Relaxed structures from a DFT study of these cases:
- a 2-atom W cluster on α-cristobalite SiO2(101) with 4.9 NH2 per nm²
- a single W adatom on α-cristobalite SiO2(101) with 4.9 NH2 per nm²
- a 3-atom W cluster on α-cristobalite SiO2(101) with 4.9 NH2 per nm²
- a 4-atom W cluster on α-cristobalite SiO2(101) with 4.9 NH2 per nm²
- a 5-atom W cluster on α-cristobalite SiO2(101) with 4.9 NH2 per nm²
- a 6-atom W cluster on α-cristobalite SiO2(101) with 4.9 NH2 per nm²

They can include metastable forms and reference structures, such as a clean host or a free molecule. Learned potentials proposed many of the starting structures, and made any amorphous part.

A slab (H24N8O56Si32W6, net moment 2 μB), relaxed in r2SCAN+rVV10 with the first 40 atoms held:
126
Lattice="12.8567 0 0 -2.0524 12.6918 0 0 0 27.6" pbc="T T F"
H 7.08 2.814 2
H 3.353 5.987 2
H -0.375 9.16 2
H 8.755 12.333 2
H 1.73 0.184 2.474
H 10.859 3.357 2.474
H 7.132 6.53 2.474
H 3.405 9.703 2.474
O 5.86 1.102 3.332
O 2.133 4.275 3.332
O 11.262 7.448 3.332
O 7.535 10.621 3.332
Si 6.589 2.542 3.355
Si 2.862 5.715 3.355
Si -0.866 8.888 3.355
Si 8.264 12.061 3.355
Si 2.254 0.294 3.843
O 9.267 0.518 3.774
Si 11.383 3.467 3.843
O 5.539 3.691 3.774
Si 7.656 6.64 3.843
O 1.812 6.864 3.774
Si 3.929 9.813 3.843
O 10.941 10.037 3.774
O 0 2.816 3.898
O 9.129 5.989 3.898
O 5.402 9.162 3.898
O 1.675 12.335 3.898
Si 5.232 0.017 4.345
O 2.383 1.84 4.29
Si 1.505 3.19 4.345
O 11.512 5.013 4.29
Si 10.634 6.363 4.345
O 7.785 8.186 4.29
Si 6.907 9.536 4.345
O 4.058 11.359 4.29
O 7.806 2.578 4.414
O 4.078 5.75 4.414
O 0.351 8.923 4.414
O 9.48 12.096 4.414
Si 9.102 1.721 4.843
Si 5.375 4.893 4.848
Si 10.783 11.241 4.833
O 10.409 2.67 4.866
O 6.681 5.846 4.864
Si 1.649 8.064 4.85
O 2.952 9.02 4.864
O -0.774 12.198 4.862
O 5.279 0.634 5.838
O 1.557 3.8 5.841
O 10.63 6.98 5.842
O 6.937 10.15 5.843
O 8.871 1.141 6.329
O 5.162 4.318 6.338
O 1.444 7.482 6.342
O 10.607 10.618 6.302
Si 4.688 0.359 7.31
O 0.137 2.149 7.295
Si 0.963 3.543 7.317
O 9.332 5.248 7.333
Si 10.094 6.674 7.333
O 5.603 8.431 7.307
Si 6.351 9.86 7.316
O 1.899 11.609 7.304
O 3.63 1.51 7.69
O -0.042 4.744 7.691
O 5.318 11.021 7.739
Si 9.448 1.26 7.828
Si 5.747 4.439 7.839
Si 2.053 7.598 7.836
O 9.029 7.806 7.801
Si -1.653 10.826 7.787
O 10.919 0.595 7.898
O 7.22 3.777 7.903
O 3.523 6.941 7.901
O -0.188 10.171 7.926
O -1.545 12.402 8.119
Si 12.426 1.009 8.282
O 9.599 2.795 8.321
O 5.894 5.98 8.322
O 2.196 9.153 8.284
Si 1.329 10.51 8.34
O 5.862 0.36 8.422
O 2.127 3.468 8.436
Si 8.728 4.161 8.371
O 11.309 6.722 8.387
Si 5.026 7.349 8.371
O 7.546 9.88 8.413
O 10.184 10.021 8.731
O 8.469 0.474 8.829
Si 3.477 2.649 8.849
O 4.747 3.66 8.834
Si -0.234 5.88 8.842
Si 8.887 9.074 8.79
Si 5.119 12.198 8.84
O 1.075 6.834 8.862
N 12.428 1.6 9.938
N 5.18 8.021 9.928
N 8.869 4.785 9.955
N 1.469 11.107 9.983
H 1.584 12.123 10.047
H 0.188 2.402 10.099
H 8.355 5.635 10.15
H 4.837 8.965 10.072
H 11.497 1.91 10.213
N 3.434 1.938 10.377
N -0.442 5.18 10.372
H 2.284 10.7 10.447
N 4.853 11.52 10.386
N 8.838 8.695 10.482
H 2.678 1.348 10.741
H 8.727 4.136 10.718
H 11.456 5.033 10.662
H 4.932 7.449 10.723
H 9.422 7.92 10.79
H 7.917 8.61 10.9
H 5.692 11.242 10.885
H 4.296 12.084 11.016
H 3.886 2.407 11.147
H 0.098 5.55 11.141
W 0.115 0.042 11.527
W 10.195 10.362 11.546
W -0.243 10.984 11.514
W 11.187 9.938 13.673
W -0.372 11.994 13.683
W 10.055 12.088 13.684

A slab (H24N8O56Si32W6, net moment 2 μB), relaxed in r2SCAN+rVV10 with the first 40 atoms held:
126
Lattice="12.8567 0 0 -2.0524 12.6918 0 0 0 27.6" pbc="T T F"
H 7.08 2.814 2
H 3.353 5.987 2
H -0.375 9.16 2
H 8.755 12.333 2
H 1.73 0.184 2.474
H 10.859 3.357 2.474
H 7.132 6.53 2.474
H 3.405 9.703 2.474
O 5.86 1.102 3.332
O 2.133 4.275 3.332
O 11.262 7.448 3.332
O 7.535 10.621 3.332
Si 6.589 2.542 3.355
Si 2.862 5.715 3.355
Si -0.866 8.888 3.355
Si 8.264 12.061 3.355
Si 2.254 0.294 3.843
O 9.267 0.518 3.774
Si 11.383 3.467 3.843
O 5.539 3.691 3.774
Si 7.656 6.64 3.843
O 1.812 6.864 3.774
Si 3.929 9.813 3.843
O 10.941 10.037 3.774
O 0 2.816 3.898
O 9.129 5.989 3.898
O 5.402 9.162 3.898
O 1.675 12.335 3.898
Si 5.232 0.017 4.345
O 2.383 1.84 4.29
Si 1.505 3.19 4.345
O 11.512 5.013 4.29
Si 10.634 6.363 4.345
O 7.785 8.186 4.29
Si 6.907 9.536 4.345
O 4.058 11.359 4.29
O 7.806 2.578 4.414
O 4.078 5.75 4.414
O 0.351 8.923 4.414
O 9.48 12.096 4.414
Si 9.107 1.725 4.83
Si 5.38 4.891 4.846
Si 1.646 8.069 4.844
Si 10.779 11.233 4.836
O 10.411 2.674 4.864
O 6.675 5.854 4.867
O 2.954 9.019 4.867
O -0.779 12.197 4.859
O 5.301 0.674 5.822
O 10.665 7.035 5.817
O 6.869 10.143 5.841
O 1.531 3.739 5.859
O 8.931 1.135 6.319
O 5.224 4.282 6.337
O 1.436 7.51 6.345
O 10.615 10.584 6.297
Si 4.801 0.425 7.33
Si 1.086 3.645 7.403
Si 10.226 6.913 7.377
Si 6.554 9.972 7.417
O 2.043 11.672 7.372
O 9.426 5.504 7.469
Si 9.646 1.404 7.739
O 0.082 4.857 7.695
O 3.637 7.022 7.682
O 5.769 8.57 7.659
Si -1.515 10.829 7.713
O 11.096 0.696 7.774
O 3.759 1.573 7.769
O 0.336 2.268 7.761
O 7.413 3.833 7.818
Si 5.92 4.433 7.791
Si 2.15 7.657 7.782
O -0.055 10.134 7.755
O 9.316 8.126 7.868
O 5.509 11.149 7.865
O -1.299 12.428 7.926
O 9.832 2.962 8.092
O 6.008 5.996 8.213
Si 12.59 0.907 8.349
O 2.405 3.774 8.337
Si 8.899 4.272 8.348
O 11.539 6.909 8.324
Si 5.085 7.303 8.342
O 2.316 9.195 8.273
O 7.878 10.126 8.273
Si 1.408 10.54 8.335
O 6.044 0.515 8.371
O 8.653 0.747 8.836
Si 3.601 2.8 8.818
Si -0.091 5.999 8.833
Si 5.342 12.436 8.804
O 4.99 3.645 8.86
O 1.281 6.88 8.899
O 10.392 10.308 8.899
Si 9.031 9.237 9.113
N 1.445 11.152 9.929
N 9.002 4.697 9.985
H 1.091 12.095 10.048
N 12.454 0.752 10.087
N 4.842 7.526 10.078
H 8.882 5.668 10.253
H 4.081 8.178 10.273
N 3.166 2.18 10.352
N -0.326 5.309 10.368
H 11.806 1.391 10.539
H 4.579 6.641 10.515
N 5.244 11.998 10.506
H 0.486 0.838 10.575
H 11.566 5.11 10.609
H 8.657 4.08 10.704
H 1.07 10.571 10.668
H 4.47 11.379 10.744
W 9.473 11.338 10.842
H 3.889 1.76 10.919
H 2.603 2.789 10.929
H 7.194 0.134 11.095
H 0.133 5.754 11.147
W 6.542 8.497 11.287
W 7.089 10.969 11.32
W 8.943 8.646 11.512
N 10.009 7.06 12.016
H 9.655 6.162 12.318
H 10.983 7.14 12.279
W 9.299 10.653 13.007
W 7.007 9.74 13.311

A slab (H24N8O56Si32W6, net moment 2 μB), relaxed in PBEsol with the first 40 atoms held:
126
Lattice="12.8567 0 0 -2.0524 12.6918 0 0 0 27.6" pbc="T T F"
H 7.08 2.814 2
H 3.353 5.987 2
H -0.375 9.16 2
H 8.755 12.333 2
H 1.73 0.184 2.474
H 10.859 3.357 2.474
H 7.132 6.53 2.474
H 3.405 9.703 2.474
O 5.86 1.102 3.332
O 2.133 4.275 3.332
O 11.262 7.448 3.332
O 7.535 10.621 3.332
Si 6.589 2.542 3.355
Si 2.862 5.715 3.355
Si -0.866 8.888 3.355
Si 8.264 12.061 3.355
Si 2.254 0.294 3.843
O 9.267 0.518 3.774
Si 11.383 3.467 3.843
O 5.539 3.691 3.774
Si 7.656 6.64 3.843
O 1.812 6.864 3.774
Si 3.929 9.813 3.843
O 10.941 10.037 3.774
O 0 2.816 3.898
O 9.129 5.989 3.898
O 5.402 9.162 3.898
O 1.675 12.335 3.898
Si 5.232 0.017 4.345
O 2.383 1.84 4.29
Si 1.505 3.19 4.345
O 11.512 5.013 4.29
Si 10.634 6.363 4.345
O 7.785 8.186 4.29
Si 6.907 9.536 4.345
O 4.058 11.359 4.29
O 7.806 2.578 4.414
O 4.078 5.75 4.414
O 0.351 8.923 4.414
O 9.48 12.096 4.414
Si 5.382 4.894 4.843
Si 9.107 1.72 4.853
O 10.414 2.676 4.883
O 6.686 5.853 4.881
Si 1.655 8.063 4.862
O 2.957 9.027 4.881
Si 10.784 11.236 4.873
O -0.767 12.196 4.881
O 5.22 0.652 5.84
O 1.544 3.817 5.847
O 10.689 6.974 5.843
O 6.878 10.148 5.857
O 8.893 1.135 6.347
O 5.187 4.267 6.317
O 1.484 7.464 6.359
O 10.623 10.679 6.392
Si 0.991 3.534 7.342
Si 10.112 6.737 7.335
Si 4.724 0.39 7.356
O 0.298 2.074 7.356
O 9.366 5.298 7.389
Si 6.375 9.907 7.384
O 1.951 11.635 7.439
O 5.574 8.505 7.47
O 9.065 7.921 7.665
O 11.05 0.604 7.812
Si 9.583 1.275 7.81
O 3.664 1.526 7.832
Si 5.834 4.457 7.79
O -0.085 4.672 7.762
O 7.291 3.751 7.866
Si 2.087 7.582 7.867
Si -1.642 10.791 7.909
O 5.347 11.07 7.869
O 3.562 6.921 7.985
O -0.151 10.161 8.004
O 6.033 6.013 8.174
O 9.732 2.832 8.261
O 2.226 9.13 8.336
O 5.994 0.515 8.353
Si 12.514 1.012 8.409
O 2.189 3.621 8.439
Si 8.781 4.141 8.362
O 11.326 6.796 8.413
Si 5.084 7.305 8.449
O 7.636 9.96 8.399
O -1.526 12.329 8.428
Si 1.377 10.508 8.46
Si 3.516 2.786 8.848
O 4.805 3.751 8.809
Si -0.263 5.874 8.846
Si 8.904 9.039 8.847
O 8.652 0.484 8.869
O 1.078 6.798 8.869
O 10.245 9.962 8.916
Si 5.216 12.354 8.859
N 12.54 1.696 9.976
N 8.796 4.642 10.044
H 12.013 2.568 10.086
N 5.328 7.677 10.101
N 1.638 11.045 10.069
H 8.509 5.624 10.189
N 8.62 8.281 10.345
H 9.759 4.563 10.422
N -0.649 5.196 10.374
H 1.214 11.925 10.367
N 3.376 2.327 10.52
H 4.731 8.374 10.546
N 4.859 11.964 10.533
H 7.629 8.114 10.566
H 3.911 11.546 10.608
H 5.413 6.855 10.716
H 12.298 1.076 10.751
H 3.822 1.417 10.802
H 0.073 4.627 10.819
H 1.502 10.355 10.809
H 2.437 2.369 10.93
H 5.54 11.345 10.988
H 11.838 5.843 11.073
H 9.136 8.577 11.171
W 7.588 3.416 11.541
W 5.147 2.963 11.84
W 6.72 1.105 11.889
W 6.902 4.148 13.702
W 7.871 1.92 13.835
W 5.468 2.232 14.091

A slab (H24N8O56Si32W6, net moment 2 μB), relaxed in rev-vdW-DF2 with the first 40 atoms held:
126
Lattice="12.8567 0 0 -2.0524 12.6918 0 0 0 27.6" pbc="T T F"
H 7.08 2.814 2
H 3.353 5.987 2
H -0.375 9.16 2
H 8.755 12.333 2
H 1.73 0.184 2.474
H 10.859 3.357 2.474
H 7.132 6.53 2.474
H 3.405 9.703 2.474
O 5.86 1.102 3.332
O 2.133 4.275 3.332
O 11.262 7.448 3.332
O 7.535 10.621 3.332
Si 6.589 2.542 3.355
Si 2.862 5.715 3.355
Si -0.866 8.888 3.355
Si 8.264 12.061 3.355
Si 2.254 0.294 3.843
O 9.267 0.518 3.774
Si 11.383 3.467 3.843
O 5.539 3.691 3.774
Si 7.656 6.64 3.843
O 1.812 6.864 3.774
Si 3.929 9.813 3.843
O 10.941 10.037 3.774
O 0 2.816 3.898
O 9.129 5.989 3.898
O 5.402 9.162 3.898
O 1.675 12.335 3.898
Si 5.232 0.017 4.345
O 2.383 1.84 4.29
Si 1.505 3.19 4.345
O 11.512 5.013 4.29
Si 10.634 6.363 4.345
O 7.785 8.186 4.29
Si 6.907 9.536 4.345
O 4.058 11.359 4.29
O 7.806 2.578 4.414
O 4.078 5.75 4.414
O 0.351 8.923 4.414
O 9.48 12.096 4.414
Si 9.106 1.717 4.858
O 10.416 2.676 4.893
Si 5.38 4.892 4.851
O 6.689 5.851 4.891
Si 1.651 8.06 4.867
O 2.959 9.024 4.892
Si 10.781 11.233 4.875
O -0.766 12.195 4.892
O 5.229 0.656 5.845
O 1.542 3.823 5.849
O 10.688 6.993 5.841
O 6.892 10.159 5.857
O 8.889 1.112 6.347
O 5.179 4.258 6.325
O 1.46 7.444 6.358
O 10.597 10.65 6.383
O 0.299 2.053 7.344
Si 0.983 3.523 7.343
O 9.388 5.263 7.349
Si 10.109 6.723 7.33
Si 4.718 0.362 7.355
O 5.591 8.46 7.415
Si 6.371 9.882 7.375
O 1.953 11.595 7.401
O 9.037 7.881 7.693
O 11.06 0.557 7.806
Si 9.592 1.236 7.81
O 3.637 1.483 7.838
Si 5.84 4.423 7.799
O -0.104 4.65 7.775
O 7.303 3.717 7.852
O 3.567 6.869 7.93
Si 2.093 7.546 7.857
O -0.147 10.093 7.94
Si -1.633 10.75 7.888
O 5.318 11.029 7.862
O 6.04 5.978 8.212
O 9.75 2.798 8.26
Si 8.8 4.113 8.338
O 2.254 9.099 8.328
O 5.975 0.477 8.378
Si 12.532 0.97 8.394
O 2.187 3.608 8.441
O 11.321 6.787 8.417
Si 5.08 7.281 8.418
O 7.618 9.935 8.416
Si 1.372 10.464 8.423
O -1.487 12.295 8.398
Si 3.505 2.753 8.85
O 4.816 3.695 8.813
O 8.649 0.446 8.862
Si -0.269 5.862 8.859
O 1.086 6.772 8.875
Si 8.897 9.023 8.863
O 10.249 9.937 8.908
Si 5.209 12.312 8.864
N 12.559 1.639 9.973
N 8.812 4.643 10.013
N 1.57 11.023 10.038
H 12.005 2.489 10.107
H 8.494 5.616 10.145
N 5.265 7.725 10.063
H 1.085 11.875 10.318
H 9.776 4.6 10.39
N -0.661 5.195 10.395
N 8.649 8.293 10.386
H 4.663 8.453 10.446
N 3.36 2.279 10.525
N 4.904 11.909 10.547
H 12.356 1.002 10.744
H 5.323 6.942 10.726
H 7.677 8.121 10.656
H 3.972 11.476 10.663
H 3.695 1.326 10.763
H 0.051 4.616 10.846
H 1.461 10.331 10.781
H 2.428 2.397 10.938
H 5.613 11.298 10.973
H 11.828 5.847 11.09
H 9.206 8.586 11.184
W 7.618 3.405 11.566
W 6.776 1.082 11.938
W 5.17 2.915 11.864
W 6.922 4.159 13.728
W 7.91 1.927 13.9
W 5.492 2.224 14.141
